Orthorhombic Ca2Mn4N2AsP from first principles

This crystal was modelled from CaMn2NP (Cmcm; itself a constructed crystal) by replacing 50% of the P by As in an ordered pattern.

We optimised the atoms and lattice with plane-wave PBEsol in our DFT code, keeping the symmetry. We then ran the hybrid HSE06 (VASP) on the result. For comparison we relaxed it with the machine-learned potential PET-OMat-S.

Computing times, on virtual CPUs of a shared AMD EPYC server
Method | k-points | One run
PBEsol (our DFT code) | 9×9×5 | 2.4 min on 1 CPU
mBEEF (VASP) | 9×9×5 | not given
r2SCAN (our DFT code) | 9×9×5 | 2.2 min on 1 CPU
HSE06 (VASP) | 5×5×3 | not given
PET-OMat-S | n/a | under 1 s on 1 CPU
PBEsol+DMFT (w2dynamics) | 10×10×6 | not given
One run is the wall time to compute the 10-atom cell from scratch, at fixed geometry with those k-points, plus any analysis of its bands, orbitals and charges, which differs between methods. DMFT's k-points and times are for primitive cells, which can have fewer atoms, and one run covers its bands and all the iterations of its loop.

The formation energy's elemental references include antiferromagnetic fcc Mn and orthorhombic P. Bulk Ca2Mn4N2AsP was computed with parallel spins. At its relaxed geometry under PBEsol, the lower of two antiparallel starts ends about 15 meV per magnetic atom lower, so the moment, gap and stability given are not the ground state's.

Method | Formation energy (eV/atom) | Spin moment per atom (μB) | Volume per atom (Å³) | Bulk modulus (GPa)
PBEsol | −0.818 | 0.42 | 12.84 | 161
HSE06 | n/a | 1.12 | n/a | n/a
PET-OMat-S | −0.761 | n/a | 13.43 | 134

It has no band gap in PBEsol, and the states at the Fermi level are mainly Mn d. The hybrid HISS in our DFT code has no result, as it relaxes the crystal to another structure. The hybrid HSE06 in our DFT code has no result, as it relaxes the crystal to another structure. Dynamical mean-field theory (PBEsol+DMFT in w2dynamics; U = 6.8 eV and J = 0.76 eV on Mn d; a static U of 2 eV on As p and 6 eV on N p and 2 eV on P p) describes the paramagnet at 600 K. Such results depend on U and J, and some true Mott insulators stay metals. The paramagnet is a metal whose quasiparticles are damped, so its mass enhancement is rough. It has a mass enhancement of 2.7 and unscreened d moments of up to 1.4 μB.

At 0 K, PBEsol finds no imaginary vibration at the zone centre.

data_Ca2Mn4N2AsP
_symmetry_space_group_name_H-M 'Amm2'
_symmetry_Int_Tables_number 38
_cell_length_a 6.871
_cell_length_b 3.604
_cell_length_c 10.368
_cell_angle_alpha 90
_cell_angle_beta 90
_cell_angle_gamma 90
loop_
_atom_site_label
_atom_site_fract_x
_atom_site_fract_y
_atom_site_fract_z
N1 0.2465 0 0.9993
As1 0.5 0 0.7338
P1 0 0 0.2665
Ca1 0.5 0 0.458
Ca2 0 0 0.5418
Mn1 0.2943 0 0.1665
Mn2 0.1856 0 0.8341